Relaxed structures from a DFT study of Cu substituting for Sc at the coincidence interface of Al3Sc(111) with two sheets of graphene

They can include metastable forms and reference structures, such as a clean host or a free molecule. Learned potentials proposed many of the starting structures, and made any amorphous part.

A periodic cell (Al81CuSc26), relaxed in r2SCAN+rVV10:
108
Lattice="12.2402 0 0 0 12.2402 0 0 0 12.2402" pbc="T T T"
Al 1.988 0.002 2.019
Al 6.091 0.002 2.036
Al 10.227 0 1.968
Al 4.045 2.036 2.026
Al 8.141 2.032 2.022
Al 12.208 1.983 1.973
Al 2 4.072 2.025
Al 6.092 4.08 2.035
Al 10.179 4.068 2.021
Al 4.047 6.123 2.036
Al 8.133 6.122 2.035
Al 12.21 6.122 2.037
Al 1.999 8.175 2.025
Al 6.091 8.164 2.035
Al 10.178 8.175 2.022
Al 4.042 10.209 2.026
Al 8.139 10.212 2.023
Al 12.206 10.262 1.973
Sc 4.054 0.002 4.074
Sc 8.131 0.002 4.073
Sc 12.208 0.001 4.099
Al 2 2.034 4.062
Al 6.091 2.043 4.074
Al 10.18 2.03 4.061
Sc 4.039 4.074 4.065
Sc 8.141 4.071 4.062
Sc 12.209 4.08 4.072
Al 2.008 6.122 4.076
Al 6.091 6.122 4.068
Al 10.169 6.122 4.071
Sc 4.038 8.171 4.065
Sc 8.14 8.173 4.062
Sc 12.209 8.163 4.072
Al 1.999 10.211 4.061
Al 6.091 10.201 4.074
Al 10.179 10.213 4.061
Al 2.014 0.002 6.114
Al 6.093 0.002 6.113
Al 10.165 0.002 6.113
Al 4.05 2.044 6.113
Al 8.133 2.042 6.113
Al 12.209 2.047 6.113
Al 2.009 4.083 6.114
Al 6.092 4.076 6.114
Al 10.17 4.078 6.113
Al 4.046 6.123 6.114
Al 8.136 6.122 6.113
Al 12.206 6.122 6.114
Al 2.008 8.162 6.114
Al 6.091 8.168 6.113
Al 10.169 8.166 6.113
Al 4.05 10.202 6.113
Al 8.132 10.201 6.113
Al 12.21 10.198 6.113
Sc 12.21 0.003 8.128
Sc 4.052 0.003 8.151
Sc 8.129 0.002 8.154
Al 2 2.034 8.164
Al 6.091 2.043 8.153
Al 10.179 2.03 8.168
Sc 4.04 4.074 8.162
Sc 8.142 4.071 8.165
Sc 12.209 4.081 8.155
Al 2.008 6.123 8.152
Al 6.091 6.122 8.159
Al 10.17 6.123 8.155
Sc 4.039 8.172 8.162
Sc 8.141 8.173 8.164
Sc 12.208 8.164 8.155
Al 1.999 10.211 8.164
Al 6.091 10.202 8.153
Al 10.179 10.214 8.166
Al 1.99 0.003 10.205
Al 6.092 0.002 10.191
Al 4.045 2.036 10.2
Al 8.14 2.032 10.205
Al 2.001 4.072 10.202
Al 6.091 4.081 10.192
Al 10.179 4.068 10.206
Al 4.049 6.123 10.191
Al 8.134 6.122 10.192
Al 12.209 6.123 10.19
Al 1.999 8.175 10.202
Al 6.09 8.164 10.192
Al 10.178 8.174 10.206
Al 4.042 10.209 10.2
Al 8.137 10.212 10.204
Al 10.225 0.002 10.258
Al 12.21 1.984 10.252
Al 12.208 10.261 10.254
Cu 0.389 0.017 12.227
Sc 4.071 0.003 12.233
Sc 8.105 0.001 12.234
Al 1.995 2.036 12.232
Al 6.092 2.046 12.234
Al 10.222 1.981 12.234
Sc 4.056 4.086 12.233
Sc 8.128 4.084 12.234
Sc 12.208 4.109 12.233
Al 2.014 6.123 12.233
Al 6.092 6.122 12.234
Al 10.164 6.121 12.234
Sc 12.208 8.136 12.235
Sc 4.053 8.159 12.234
Sc 8.126 8.16 12.234
Al 1.988 10.216 12.233
Al 6.09 10.199 12.233
Al 10.218 10.259 12.235

A periodic cell (Al54C64CuSc17), relaxed in r2SCAN+rVV10 with the first 44 atoms held:
136
Lattice="8.6554 4.9972 0 -8.6554 4.9972 0 0 0 22.6063" pbc="T T T"
C -0.731 1.244 16.466
C 2.155 1.244 16.472
C -2.894 2.493 16.453
C -0.009 2.493 16.47
C 1.433 2.492 16.475
C 4.319 2.493 16.47
C -5.058 3.741 16.466
C -2.172 3.741 16.467
C -0.73 3.742 16.472
C 2.155 3.742 16.477
C 3.598 3.743 16.466
C 6.482 3.743 16.467
C -7.221 4.992 16.475
C -4.337 4.991 16.477
C -2.893 4.991 16.479
C -0.01 4.992 16.477
C 1.433 4.992 16.479
C 4.319 4.992 16.453
C 5.761 4.992 16.453
C 8.646 4.992 16.477
C -5.058 6.242 16.475
C -2.172 6.242 16.477
C -0.73 6.241 16.475
C 2.155 6.242 16.467
C 3.598 6.241 16.453
C 6.482 6.241 16.453
C -2.894 7.49 16.472
C -0.008 7.489 16.477
C 1.434 7.49 16.472
C 4.319 7.49 16.453
C -0.73 8.739 16.479
C 2.155 8.739 16.47
Al -2.2 2.061 20.087
Al 0.738 2.064 20.078
Al -6.503 4.604 20.078
Al -0.728 4.604 20.079
Al 5.04 4.607 20.087
Al -5.081 7.057 20.078
Al -2.149 7.057 20.079
Al 0.686 7.061 20.079
Al 3.625 7.058 20.087
Sc -3.615 4.575 20.22
Sc 2.155 4.575 20.22
Sc 7.925 4.575 20.22
Al -0.736 1.252 2.309
Sc 2.149 1.253 2.31
Al -5.064 3.754 2.306
Al -2.183 3.752 2.307
Al 0.708 3.752 2.309
Al 3.588 3.754 2.305
Al 6.48 3.755 2.31
Al -3.622 6.249 2.308
Sc -0.736 6.252 2.321
Al 2.149 6.25 2.308
Sc 5.034 6.25 2.311
Al 0.701 8.753 2.308
Al -2.181 2.09 4.667
Al 0.705 2.09 4.665
Al 3.588 2.087 4.664
Al -6.512 4.59 4.668
Sc -3.624 4.589 4.675
Al -0.739 4.588 4.679
Sc 2.146 4.589 4.674
Al 5.035 4.589 4.669
Sc 7.916 4.579 4.689
Al -2.178 7.084 4.686
Al 0.703 7.085 4.684
Al 3.592 7.083 4.667
Sc -0.74 2.89 6.994
Sc 4.993 2.951 6.99
Sc 2.18 7.949 6.99
Al 0.682 0.399 7.074
Al -3.61 2.962 7.068
Al 2.128 2.962 7.066
Al -5.032 5.428 7.068
Al -2.198 5.425 7.085
Al 0.715 5.424 7.082
Al 3.549 5.426 7.07
Al 6.49 5.399 7.074
Al -0.739 7.895 7.167
Cu -0.742 5.904 9.126
Sc 2.153 1.284 9.366
Al 6.507 3.787 9.433
Al -3.569 6.237 9.429
Al 2.085 6.236 9.428
Sc 5.017 6.279 9.369
Al 0.669 8.788 9.433
Al -0.744 1.233 9.51
Al -5.032 3.804 9.495
Al -2.215 3.78 9.476
Al 0.733 3.785 9.469
Al 3.546 3.804 9.496
C -2.037 1.318 13.106
C 0.845 1.317 13.107
C -4.203 2.568 13.105
C -1.317 2.567 13.113
C 0.124 2.567 13.115
C 3.011 2.568 13.107
C -6.367 3.816 13.115
C -3.481 3.817 13.114
C -2.039 3.817 13.115
C 0.846 3.817 13.119
C 2.288 3.817 13.118
C 5.174 3.815 13.112
C -8.531 5.065 13.117
C -5.644 5.064 13.107
C -4.202 5.065 13.114
C -1.317 5.066 13.12
C 0.124 5.066 13.122
C 3.009 5.065 13.117
C 4.452 5.064 13.105
C 7.338 5.065 13.115
C -6.367 6.315 13.1
C -3.481 6.315 13.114
C -2.038 6.315 13.118
C 0.846 6.315 13.121
C 2.288 6.315 13.119
C 5.174 6.315 13.096
C -4.202 7.564 13.113
C -1.317 7.563 13.118
C 0.125 7.564 13.12
C 3.01 7.564 13.114
C -2.039 8.813 13.115
C 0.846 8.813 13.118
Al 0.731 0.43 22.521
Al -3.617 2.887 22.522
Al 2.15 2.887 22.521
Al -5.081 5.427 22.52
Al -2.153 5.428 22.521
Al 0.688 5.427 22.522
Al 3.615 5.429 22.52
Al 6.46 5.426 22.522
Al -0.733 7.884 22.523
Sc -0.733 2.916 22.58
Sc 5.037 2.916 22.579
Sc 2.152 7.913 22.579

A periodic cell (Al54C64CuSc17), relaxed in r2SCAN+rVV10 with the first 44 atoms held:
136
Lattice="8.6554 4.9972 0 -8.6554 4.9972 0 0 0 22.6063" pbc="T T T"
C -0.731 1.244 16.466
C 2.155 1.244 16.472
C -2.894 2.493 16.453
C -0.009 2.493 16.47
C 1.433 2.492 16.475
C 4.319 2.493 16.47
C -5.058 3.741 16.466
C -2.172 3.741 16.467
C -0.73 3.742 16.472
C 2.155 3.742 16.477
C 3.598 3.743 16.466
C 6.482 3.743 16.467
C -7.221 4.992 16.475
C -4.337 4.991 16.477
C -2.893 4.991 16.479
C -0.01 4.992 16.477
C 1.433 4.992 16.479
C 4.319 4.992 16.453
C 5.761 4.992 16.453
C 8.646 4.992 16.477
C -5.058 6.242 16.475
C -2.172 6.242 16.477
C -0.73 6.241 16.475
C 2.155 6.242 16.467
C 3.598 6.241 16.453
C 6.482 6.241 16.453
C -2.894 7.49 16.472
C -0.008 7.489 16.477
C 1.434 7.49 16.472
C 4.319 7.49 16.453
C -0.73 8.739 16.479
C 2.155 8.739 16.47
Al -2.2 2.061 20.087
Al 0.738 2.064 20.078
Al -6.503 4.604 20.078
Al -0.728 4.604 20.079
Al 5.04 4.607 20.087
Al -5.081 7.057 20.078
Al -2.149 7.057 20.079
Al 0.686 7.061 20.079
Al 3.625 7.058 20.087
Sc -3.615 4.575 20.22
Sc 2.155 4.575 20.22
Sc 7.925 4.575 20.22
Al -0.735 1.254 2.31
Sc 2.15 1.254 2.311
Al -5.059 3.756 2.311
Al -2.182 3.757 2.31
Al 0.708 3.756 2.307
Al 3.588 3.753 2.308
Al 6.479 3.753 2.31
Al -3.62 6.25 2.31
Sc -0.735 6.251 2.311
Al 2.15 6.251 2.309
Sc 5.035 6.253 2.322
Al 0.704 8.752 2.306
Al -2.18 2.09 4.686
Al 0.708 2.088 4.669
Al 3.591 2.092 4.668
Al -6.503 4.591 4.671
Sc -3.622 4.581 4.691
Al -0.74 4.591 4.67
Sc 2.148 4.591 4.677
Al 5.033 4.589 4.68
Sc 7.918 4.59 4.676
Al -2.179 7.088 4.667
Al 0.704 7.086 4.665
Al 3.594 7.086 4.687
Sc -0.702 2.954 6.993
Sc -3.624 7.888 6.997
Sc 2.109 7.95 6.992
Al 0.665 0.431 7.072
Al 2.163 2.963 7.069
Al -5.048 5.402 7.076
Al -2.201 5.399 7.077
Al 0.742 5.43 7.071
Al 3.577 5.427 7.088
Al 6.484 5.426 7.085
Al -0.755 7.961 7.068
Al -3.622 2.902 7.168
Cu 5.032 5.925 9.136
Al -0.802 1.242 9.429
Sc 2.133 1.285 9.371
Al -5.034 3.79 9.432
Al -2.215 3.793 9.437
Al 2.206 6.24 9.432
Sc -0.729 6.283 9.368
Al 0.742 3.808 9.505
Al 3.559 3.785 9.47
Al 6.501 3.789 9.472
Al -3.626 6.235 9.52
Al 0.664 8.805 9.505
C 0.107 0.065 13.112
C -2.057 1.315 13.103
C 0.828 1.315 13.104
C 2.271 1.315 13.099
C -4.22 2.564 13.103
C -1.335 2.564 13.106
C 0.107 2.564 13.109
C 2.993 2.565 13.107
C 4.435 2.565 13.111
C -6.384 3.813 13.112
C -3.499 3.813 13.107
C -2.056 3.814 13.11
C 0.829 3.813 13.114
C 2.271 3.814 13.114
C 5.157 3.814 13.108
C 6.599 3.814 13.112
C -5.662 5.062 13.106
C -4.22 5.062 13.111
C -1.335 5.063 13.119
C 0.108 5.063 13.121
C 2.993 5.063 13.11
C 4.435 5.063 13.105
C 7.321 5.063 13.109
C -3.499 6.312 13.112
C -2.056 6.312 13.119
C 0.829 6.312 13.123
C 2.271 6.312 13.113
C 5.157 6.312 13.1
C -1.334 7.561 13.121
C 0.107 7.561 13.123
C 2.993 7.561 13.107
C 0.829 8.811 13.115
Al 0.731 0.432 22.52
Al -3.618 2.888 22.524
Al 2.154 2.887 22.522
Al -5.081 5.426 22.522
Al -2.154 5.427 22.522
Al 0.69 5.428 22.52
Al 3.618 5.428 22.522
Al 6.46 5.427 22.523
Al -0.735 7.885 22.522
Sc -0.732 2.916 22.58
Sc 5.037 2.916 22.581
Sc 2.152 7.915 22.58

A periodic cell (Al54C64CuSc17), relaxed in r2SCAN+rVV10 with the first 44 atoms held:
136
Lattice="8.6554 4.9972 0 -8.6554 4.9972 0 0 0 22.6063" pbc="T T T"
C -0.731 1.244 16.466
C 2.155 1.244 16.472
C -2.894 2.493 16.453
C -0.009 2.493 16.47
C 1.433 2.492 16.475
C 4.319 2.493 16.47
C -5.058 3.741 16.466
C -2.172 3.741 16.467
C -0.73 3.742 16.472
C 2.155 3.742 16.477
C 3.598 3.743 16.466
C 6.482 3.743 16.467
C -7.221 4.992 16.475
C -4.337 4.991 16.477
C -2.893 4.991 16.479
C -0.01 4.992 16.477
C 1.433 4.992 16.479
C 4.319 4.992 16.453
C 5.761 4.992 16.453
C 8.646 4.992 16.477
C -5.058 6.242 16.475
C -2.172 6.242 16.477
C -0.73 6.241 16.475
C 2.155 6.242 16.467
C 3.598 6.241 16.453
C 6.482 6.241 16.453
C -2.894 7.49 16.472
C -0.008 7.489 16.477
C 1.434 7.49 16.472
C 4.319 7.49 16.453
C -0.73 8.739 16.479
C 2.155 8.739 16.47
Al -2.2 2.061 20.087
Al 0.738 2.064 20.078
Al -6.503 4.604 20.078
Al -0.728 4.604 20.079
Al 5.04 4.607 20.087
Al -5.081 7.057 20.078
Al -2.149 7.057 20.079
Al 0.686 7.061 20.079
Al 3.625 7.058 20.087
Sc -3.615 4.575 20.22
Sc 2.155 4.575 20.22
Sc 7.925 4.575 20.22
Al -0.734 1.254 2.309
Sc 2.151 1.256 2.322
Al -5.06 3.754 2.31
Al -2.18 3.756 2.306
Al 0.712 3.757 2.31
Al 3.59 3.757 2.309
Al 6.48 3.756 2.308
Al -3.619 6.251 2.31
Sc -0.734 6.252 2.311
Al 2.151 6.251 2.309
Sc 5.036 6.252 2.311
Al 0.704 8.752 2.308
Al -2.179 2.089 4.665
Al 0.711 2.09 4.686
Al 3.593 2.091 4.685
Al -6.505 4.59 4.682
Sc -3.621 4.592 4.677
Al -0.732 4.593 4.67
Sc 2.149 4.583 4.687
Al 5.033 4.592 4.669
Sc 7.921 4.593 4.679
Al -2.174 7.086 4.669
Al 0.708 7.09 4.668
Al 3.594 7.089 4.667
Sc -0.776 2.954 6.989
Sc 5.074 2.954 6.993
Sc 2.15 7.884 6.994
Al 0.702 0.433 7.102
Al 2.148 2.908 7.148
Al -3.64 2.965 7.07
Al -5.057 5.427 7.091
Al -2.217 5.428 7.074
Al 0.724 5.399 7.076
Al 3.571 5.395 7.076
Al 6.513 5.43 7.072
Al -0.717 7.965 7.073
Cu -6.475 6.053 9.151
Al -0.689 1.244 9.43
Al 0.741 3.771 9.44
Al 3.548 3.765 9.437
Al -3.669 6.238 9.442
Sc -0.743 6.279 9.372
Sc 5.036 6.276 9.371
Al -5.046 3.803 9.456
Al -2.221 3.803 9.508
Al 6.52 3.806 9.505
Al 2.148 6.225 9.511
Al 0.692 8.804 9.464
C 0.095 0.125 13.11
C -2.068 1.374 13.103
C 0.816 1.374 13.104
C 2.258 1.374 13.103
C -4.234 2.625 13.104
C -1.347 2.623 13.107
C 0.095 2.623 13.106
C 2.979 2.623 13.103
C 4.422 2.623 13.107
C -6.397 3.873 13.11
C -3.512 3.873 13.11
C -2.07 3.872 13.11
C 0.816 3.873 13.11
C 2.258 3.873 13.109
C 5.144 3.872 13.108
C 6.586 3.873 13.113
C -5.676 5.122 13.105
C -4.234 5.122 13.109
C -1.348 5.122 13.117
C 0.095 5.122 13.12
C 2.979 5.122 13.111
C 4.421 5.121 13.102
C 7.308 5.122 13.111
C -3.512 6.371 13.11
C -2.069 6.371 13.118
C 0.816 6.371 13.122
C 2.259 6.372 13.115
C 5.144 6.371 13.094
C -1.347 7.62 13.12
C 0.094 7.621 13.124
C 2.979 7.621 13.111
C 0.816 8.87 13.114
Al 0.734 0.432 22.521
Al -3.619 2.889 22.522
Al 2.153 2.888 22.523
Al -5.081 5.427 22.522
Al -2.154 5.43 22.52
Al 0.691 5.427 22.522
Al 3.617 5.427 22.522
Al 6.462 5.428 22.521
Al -0.731 7.885 22.522
Sc -0.732 2.918 22.58
Sc 5.039 2.916 22.58
Sc 2.153 7.914 22.58

A periodic cell (Al54C64CuSc17), relaxed in r2SCAN+rVV10 with the first 44 atoms held:
136
Lattice="8.6554 4.9972 0 -8.6554 4.9972 0 0 0 22.6063" pbc="T T T"
C -0.731 1.244 16.466
C 2.155 1.244 16.472
C -2.894 2.493 16.453
C -0.009 2.493 16.47
C 1.433 2.492 16.475
C 4.319 2.493 16.47
C -5.058 3.741 16.466
C -2.172 3.741 16.467
C -0.73 3.742 16.472
C 2.155 3.742 16.477
C 3.598 3.743 16.466
C 6.482 3.743 16.467
C -7.221 4.992 16.475
C -4.337 4.991 16.477
C -2.893 4.991 16.479
C -0.01 4.992 16.477
C 1.433 4.992 16.479
C 4.319 4.992 16.453
C 5.761 4.992 16.453
C 8.646 4.992 16.477
C -5.058 6.242 16.475
C -2.172 6.242 16.477
C -0.73 6.241 16.475
C 2.155 6.242 16.467
C 3.598 6.241 16.453
C 6.482 6.241 16.453
C -2.894 7.49 16.472
C -0.008 7.489 16.477
C 1.434 7.49 16.472
C 4.319 7.49 16.453
C -0.73 8.739 16.479
C 2.155 8.739 16.47
Al -2.2 2.061 20.087
Al 0.738 2.064 20.078
Al -6.503 4.604 20.078
Al -0.728 4.604 20.079
Al 5.04 4.607 20.087
Al -5.081 7.057 20.078
Al -2.149 7.057 20.079
Al 0.686 7.061 20.079
Al 3.625 7.058 20.087
Sc -3.615 4.575 20.22
Sc 2.155 4.575 20.22
Sc 7.925 4.575 20.22
Sc 2.151 7.914 0.012
Al -0.733 1.255 2.313
Sc 2.149 1.255 2.308
Al -5.067 3.752 2.34
Al -2.184 3.754 2.312
Al 0.709 3.758 2.312
Al 3.588 3.759 2.312
Al 6.479 3.753 2.314
Al -3.623 6.252 2.313
Sc -0.737 6.253 2.308
Al 2.149 6.257 2.339
Sc 5.035 6.252 2.308
Al 0.708 8.751 2.338
Al -2.202 2.094 4.684
Al 0.713 2.071 4.686
Al 3.583 2.072 4.686
Al -6.508 4.552 4.729
Sc -3.591 4.609 4.668
Al -0.725 4.605 4.685
Sc 2.147 4.555 4.667
Al 5.018 4.605 4.686
Sc 7.883 4.609 4.667
Al -2.159 7.091 4.686
Al 0.734 7.108 4.728
Al 3.562 7.106 4.728
Sc -0.742 2.928 7.002
Sc 5.031 2.928 7.002
Cu 2.148 7.897 6.966
Al -3.693 2.939 7.057
Al 2.144 2.978 7.068
Al -7.925 5.36 7.059
Al -5.098 5.364 7.059
Al -2.225 5.401 7.067
Al 6.512 5.402 7.066
Al 0.739 5.476 7.059
Al 3.55 5.476 7.057
Al -0.672 7.935 7.056
Sc 2.142 1.319 9.393
Al -5.117 3.736 9.395
Sc -0.789 6.237 9.391
Sc 5.074 6.238 9.393
Al 2.141 6.312 9.405
Al 0.745 8.735 9.404
Al -0.717 1.234 9.457
Al -2.225 3.761 9.465
Al 0.719 3.803 9.46
Al 3.563 3.803 9.456
Al 6.512 3.76 9.465
Al -3.653 6.23 9.467
C 0.127 0.129 13.107
C -2.034 1.379 13.094
C 0.848 1.379 13.094
C 2.292 1.379 13.086
C -4.2 2.629 13.09
C -1.314 2.628 13.102
C 0.128 2.629 13.104
C 3.014 2.629 13.095
C 4.456 2.628 13.104
C -6.364 3.877 13.101
C -3.478 3.878 13.099
C -2.036 3.877 13.105
C 0.85 3.877 13.111
C 2.292 3.878 13.107
C 5.178 3.876 13.104
C 6.62 3.877 13.112
C -5.641 5.125 13.092
C -4.199 5.127 13.101
C -1.314 5.126 13.113
C 0.128 5.127 13.117
C 3.013 5.126 13.104
C 4.455 5.125 13.092
C 7.342 5.126 13.108
C -3.478 6.376 13.107
C -2.036 6.376 13.114
C 0.85 6.376 13.116
C 2.292 6.376 13.107
C 5.177 6.376 13.082
C -1.314 7.625 13.118
C 0.128 7.625 13.117
C 3.013 7.625 13.1
C 0.85 8.874 13.109
Al 0.734 0.431 22.521
Al -3.622 2.888 22.522
Al 2.152 2.889 22.519
Al -5.083 5.427 22.521
Al -2.154 5.427 22.517
Al 0.689 5.43 22.521
Al 3.615 5.431 22.522
Al 6.459 5.426 22.518
Al -0.731 7.884 22.522
Sc -0.733 2.916 22.591
Sc 5.038 2.916 22.592

A periodic cell (Al54C64CuSc17), relaxed in r2SCAN+rVV10 with the first 44 atoms held:
136
Lattice="8.6554 4.9972 0 -8.6554 4.9972 0 0 0 22.6063" pbc="T T T"
C -0.731 1.244 16.466
C 2.155 1.244 16.472
C -2.894 2.493 16.453
C -0.009 2.493 16.47
C 1.433 2.492 16.475
C 4.319 2.493 16.47
C -5.058 3.741 16.466
C -2.172 3.741 16.467
C -0.73 3.742 16.472
C 2.155 3.742 16.477
C 3.598 3.743 16.466
C 6.482 3.743 16.467
C -7.221 4.992 16.475
C -4.337 4.991 16.477
C -2.893 4.991 16.479
C -0.01 4.992 16.477
C 1.433 4.992 16.479
C 4.319 4.992 16.453
C 5.761 4.992 16.453
C 8.646 4.992 16.477
C -5.058 6.242 16.475
C -2.172 6.242 16.477
C -0.73 6.241 16.475
C 2.155 6.242 16.467
C 3.598 6.241 16.453
C 6.482 6.241 16.453
C -2.894 7.49 16.472
C -0.008 7.489 16.477
C 1.434 7.49 16.472
C 4.319 7.49 16.453
C -0.73 8.739 16.479
C 2.155 8.739 16.47
Al -2.2 2.061 20.087
Al 0.738 2.064 20.078
Al -6.503 4.604 20.078
Al -0.728 4.604 20.079
Al 5.04 4.607 20.087
Al -5.081 7.057 20.078
Al -2.149 7.057 20.079
Al 0.686 7.061 20.079
Al 3.625 7.058 20.087
Sc -3.615 4.575 20.22
Sc 2.155 4.575 20.22
Sc 7.925 4.575 20.22
Al -0.735 1.254 2.31
Sc 2.15 1.254 2.311
Al -5.059 3.756 2.311
Al -2.182 3.757 2.31
Al 0.708 3.756 2.307
Al 3.589 3.753 2.308
Al 6.479 3.753 2.31
Al -3.62 6.25 2.309
Sc -0.735 6.251 2.311
Al 2.15 6.251 2.309
Sc 5.035 6.253 2.322
Al 0.704 8.752 2.305
Al -2.179 2.09 4.686
Al 0.709 2.088 4.669
Al 3.591 2.092 4.668
Al -6.503 4.592 4.67
Sc -3.622 4.581 4.689
Al -0.74 4.591 4.669
Sc 2.149 4.592 4.678
Al 5.034 4.589 4.681
Sc 7.918 4.59 4.676
Al -2.178 7.088 4.667
Al 0.705 7.086 4.665
Al 3.594 7.086 4.687
Sc -0.7 2.954 6.993
Sc -3.623 7.886 6.995
Sc 2.108 7.95 6.99
Al 0.666 0.431 7.072
Al 2.164 2.964 7.07
Al -5.048 5.401 7.076
Al -2.201 5.397 7.077
Al 0.742 5.429 7.072
Al 3.58 5.428 7.094
Al 6.484 5.425 7.086
Al -0.756 7.961 7.069
Al -3.623 2.903 7.16
Cu 5.049 5.972 9.142
Al -0.796 1.241 9.432
Sc 2.136 1.284 9.372
Al -5.033 3.783 9.432
Al -2.219 3.781 9.438
Al 2.201 6.241 9.432
Sc -0.732 6.28 9.368
Al 0.744 3.806 9.505
Al 3.565 3.794 9.465
Al 6.498 3.792 9.469
Al -3.626 6.231 9.517
Al 0.663 8.802 9.506
C -2.07 1.255 13.102
C 0.814 1.255 13.103
C -4.233 2.504 13.101
C -1.348 2.504 13.105
C 0.094 2.504 13.109
C 2.98 2.505 13.105
C -6.397 3.753 13.11
C -3.512 3.753 13.106
C -2.07 3.754 13.109
C 0.816 3.753 13.114
C 2.258 3.754 13.113
C 5.143 3.754 13.107
C -8.562 5.003 13.111
C -5.675 5.002 13.104
C -4.233 5.002 13.11
C -1.348 5.003 13.119
C 0.094 5.003 13.121
C 2.98 5.003 13.109
C 4.422 5.003 13.104
C 7.307 5.003 13.108
C -6.397 6.252 13.097
C -3.513 6.252 13.11
C -2.069 6.252 13.118
C 0.816 6.252 13.122
C 2.258 6.252 13.111
C 5.143 6.252 13.099
C -4.233 7.502 13.109
C -1.348 7.501 13.119
C 0.094 7.501 13.12
C 2.98 7.501 13.106
C -2.069 8.751 13.11
C 0.816 8.751 13.113
Al 0.731 0.433 22.52
Al -3.618 2.888 22.524
Al 2.154 2.887 22.522
Al -5.081 5.426 22.521
Al -2.154 5.427 22.522
Al 0.69 5.428 22.52
Al 3.618 5.428 22.522
Al 6.46 5.427 22.523
Al -0.735 7.885 22.521
Sc -0.732 2.916 22.58
Sc 5.037 2.916 22.581
Sc 2.152 7.915 22.58

A periodic cell (Al54C64CuSc17), relaxed in r2SCAN+rVV10 with the first 44 atoms held:
136
Lattice="8.6554 4.9972 0 -8.6554 4.9972 0 0 0 22.6063" pbc="T T T"
C -0.731 1.244 16.466
C 2.155 1.244 16.472
C -2.894 2.493 16.453
C -0.009 2.493 16.47
C 1.433 2.492 16.475
C 4.319 2.493 16.47
C -5.058 3.741 16.466
C -2.172 3.741 16.467
C -0.73 3.742 16.472
C 2.155 3.742 16.477
C 3.598 3.743 16.466
C 6.482 3.743 16.467
C -7.221 4.992 16.475
C -4.337 4.991 16.477
C -2.893 4.991 16.479
C -0.01 4.992 16.477
C 1.433 4.992 16.479
C 4.319 4.992 16.453
C 5.761 4.992 16.453
C 8.646 4.992 16.477
C -5.058 6.242 16.475
C -2.172 6.242 16.477
C -0.73 6.241 16.475
C 2.155 6.242 16.467
C 3.598 6.241 16.453
C 6.482 6.241 16.453
C -2.894 7.49 16.472
C -0.008 7.489 16.477
C 1.434 7.49 16.472
C 4.319 7.49 16.453
C -0.73 8.739 16.479
C 2.155 8.739 16.47
Al -2.2 2.061 20.087
Al 0.738 2.064 20.078
Al -6.503 4.604 20.078
Al -0.728 4.604 20.079
Al 5.04 4.607 20.087
Al -5.081 7.057 20.078
Al -2.149 7.057 20.079
Al 0.686 7.061 20.079
Al 3.625 7.058 20.087
Sc -3.615 4.575 20.22
Sc 2.155 4.575 20.22
Sc 7.925 4.575 20.22
Al -0.736 1.253 2.31
Sc 2.149 1.254 2.311
Al -5.063 3.755 2.307
Al -2.182 3.753 2.308
Al 0.708 3.753 2.31
Al 3.588 3.755 2.306
Al 6.481 3.756 2.311
Al -3.621 6.25 2.309
Sc -0.736 6.252 2.322
Al 2.15 6.251 2.31
Sc 5.035 6.251 2.312
Al 0.702 8.754 2.309
Al -2.18 2.092 4.668
Al 0.706 2.091 4.667
Al 3.589 2.088 4.665
Al -6.511 4.591 4.669
Sc -3.623 4.591 4.678
Al -0.738 4.588 4.681
Sc 2.147 4.59 4.676
Al 5.036 4.591 4.671
Sc 7.917 4.581 4.689
Al -2.177 7.086 4.687
Al 0.705 7.086 4.685
Al 3.593 7.085 4.669
Sc -0.739 2.889 6.996
Sc 4.992 2.952 6.991
Sc 2.183 7.95 6.992
Al 0.682 0.399 7.076
Al -3.607 2.964 7.07
Al 2.128 2.963 7.069
Al -5.03 5.429 7.072
Al -2.192 5.428 7.094
Al 0.713 5.425 7.086
Al 3.55 5.427 7.072
Al 6.49 5.4 7.076
Al -0.739 7.9 7.161
Cu -0.725 5.964 9.141
Sc 2.151 1.282 9.368
Al 6.506 3.783 9.432
Al -3.572 6.24 9.434
Al 2.089 6.237 9.431
Sc 5.019 6.28 9.372
Al 0.664 8.777 9.437
Al -0.743 1.232 9.515
Al -5.028 3.804 9.504
Al -2.207 3.793 9.466
Al 0.727 3.791 9.47
Al 3.547 3.803 9.508
C -0.765 1.133 13.113
C 0.678 1.134 13.12
C -2.928 2.384 13.103
C -1.486 2.383 13.109
C 1.399 2.382 13.119
C 2.841 2.383 13.116
C -5.093 3.632 13.114
C -3.65 3.633 13.111
C -0.765 3.632 13.108
C 0.677 3.632 13.11
C 3.563 3.632 13.11
C 5.005 3.632 13.107
C -7.257 4.881 13.122
C -5.815 4.882 13.121
C -2.929 4.881 13.11
C -1.486 4.882 13.105
C 1.399 4.882 13.108
C 2.841 4.882 13.109
C 5.727 4.88 13.103
C 7.169 4.881 13.111
C -5.093 6.13 13.12
C -3.65 6.131 13.11
C -0.765 6.131 13.102
C 0.677 6.131 13.104
C 3.561 6.131 13.102
C 5.005 6.131 13.094
C -2.929 7.38 13.106
C -1.486 7.38 13.103
C 1.399 7.38 13.108
C 2.841 7.38 13.109
C -0.765 8.629 13.109
C 0.677 8.63 13.112
Al 0.731 0.43 22.522
Al -3.617 2.888 22.523
Al 2.15 2.888 22.521
Al -5.081 5.428 22.52
Al -2.152 5.428 22.521
Al 0.689 5.427 22.522
Al 3.615 5.429 22.521
Al 6.46 5.426 22.523
Al -0.733 7.884 22.523
Sc -0.733 2.916 22.581
Sc 5.037 2.917 22.58
Sc 2.152 7.913 22.58
